Relaxed structures: In0.25Ga0.75As0.375Sb0.625/InAs0.6875Sb0.3125 on InAs0.6875Sb0.3125(001)

Each layer is strained to the substrate's lattice, and an alloy is one quasirandom cell.

Bulk In0.25Ga0.75As0.375Sb0.625, strained in its (001) plane (6 As, 12 Ga, 4 In and 10 Sb atoms), relaxed in r2SCAN+rVV10:
32
Lattice="8.8021 0 0 0 8.8021 0 0 0 11.7364" pbc="T T T"
Ga 8.771 4.545 0.703
Ga 4.43 4.431 0.799
Ga 8.776 8.669 0.83
Ga 4.429 8.748 0.922
Sb 2.185 4.504 2.173
As 2.191 8.673 2.153
As 6.613 8.755 2.243
Sb 6.618 4.434 2.264
In 2.132 2.087 3.607
Ga 6.664 2.085 3.607
Ga 2.229 6.699 3.665
Ga 6.584 6.704 3.675
As 8.794 6.642 4.883
As 8.696 2.166 4.996
As 4.427 6.651 5.052
Sb 4.49 2.175 5.175
In 8.76 4.444 6.375
In 8.761 8.764 6.438
Ga 4.442 4.569 6.507
Ga 4.44 8.653 6.554
Sb 2.247 4.533 8.002
Sb 2.251 8.683 8.016
Sb 6.557 4.446 8.126
Sb 6.552 8.76 8.135
In 2.224 2.199 9.542
Ga 6.572 2.188 9.582
Ga 2.11 6.62 9.65
Ga 6.695 6.616 9.669
Sb 8.724 2.185 11.133
Sb 4.412 6.617 11.07
As 8.792 6.629 11.051
Sb 4.474 2.168 11.183

A superlattice of the two layers (29 As, 19 Ga, 29 In and 19 Sb atoms), relaxed in r2SCAN:
96
Lattice="8.8021 0 0 0 8.8021 0 0 0 36.2738" pbc="T T T"
Ga 0.005 4.439 0.706
Ga 4.403 4.422 0.661
Ga 4.42 8.768 0.765
Ga 8.793 8.753 0.796
Sb 2.222 4.493 2.146
As 2.22 8.69 2.089
Sb 6.588 4.401 2.171
As 6.592 8.787 2.152
In 2.168 2.08 3.584
Ga 6.632 2.085 3.57
Ga 2.237 6.707 3.615
Ga 6.579 6.701 3.582
As 8.786 6.645 4.839
As 8.696 2.164 4.945
As 4.437 6.652 5.022
Sb 4.496 2.17 5.189
In 8.757 4.441 6.356
In 8.758 8.768 6.42
Ga 4.445 4.576 6.506
Ga 4.447 8.643 6.554
Sb 2.247 4.532 8.012
Sb 2.252 8.678 8.024
Sb 6.557 4.445 8.137
Sb 6.554 8.758 8.145
In 2.235 2.195 9.575
Ga 6.567 2.183 9.613
Ga 2.116 6.619 9.679
Ga 6.692 6.618 9.694
Sb 4.419 6.616 11.136
As 8.79 6.631 11.079
Sb 8.722 2.178 11.167
Sb 4.481 2.164 11.252
Ga 8.764 4.547 12.471
Ga 4.444 4.431 12.626
Ga 8.779 8.661 12.622
Ga 4.432 8.742 12.761
Sb 2.157 4.508 13.958
As 2.163 8.669 13.988
Sb 6.654 4.438 14.098
As 6.65 8.743 14.091
In 2.071 2.109 15.423
Ga 6.732 2.083 15.46
Ga 2.184 6.673 15.502
Ga 6.62 6.697 15.569
As 4.378 6.626 16.841
Sb 4.48 2.188 16.885
As 0.022 6.625 16.868
As 8.716 2.182 16.958
In 8.783 4.44 18.447
In 0.054 8.773 18.43
In 4.408 4.512 18.487
In 4.319 8.7 18.473
As 2.188 4.425 19.982
As 6.604 4.449 20.023
As 2.179 8.788 20.005
Sb 6.598 8.765 20.073
In 2.199 2.202 21.488
In 2.188 6.61 21.537
In 6.593 2.306 21.599
In 6.604 6.505 21.696
As 0.03 2.207 23.05
As 4.361 2.208 23.058
As 0.042 6.603 23.114
As 4.351 6.601 23.125
In 0.008 0.019 24.606
In 4.389 0.034 24.629
In 0.096 4.389 24.559
In 4.294 4.376 24.585
As 6.616 0.04 26.147
As 2.185 0.028 26.156
As 2.181 4.372 26.159
Sb 6.61 4.383 26.171
In 2.198 6.588 27.614
In 2.124 2.213 27.714
In 6.598 6.714 27.726
In 6.698 2.112 27.826
As 0.049 2.213 29.386
Sb 4.37 2.205 29.395
Sb 0.037 6.594 29.386
Sb 4.36 6.589 29.399
In 0.125 0.096 30.968
In 4.262 0.003 31.079
In 0.008 4.311 31.054
In 4.403 4.386 31.154
Sb 6.625 0.03 32.568
As 2.179 4.374 32.644
As 6.631 4.358 32.635
As 2.161 0.021 32.656
In 2.178 6.603 34.137
In 2.19 2.193 34.196
In 6.624 6.537 34.152
In 6.616 2.249 34.261
As 4.41 6.606 35.639
As 4.387 2.185 35.724
As 8.795 6.605 35.682
As 0.019 2.189 35.768
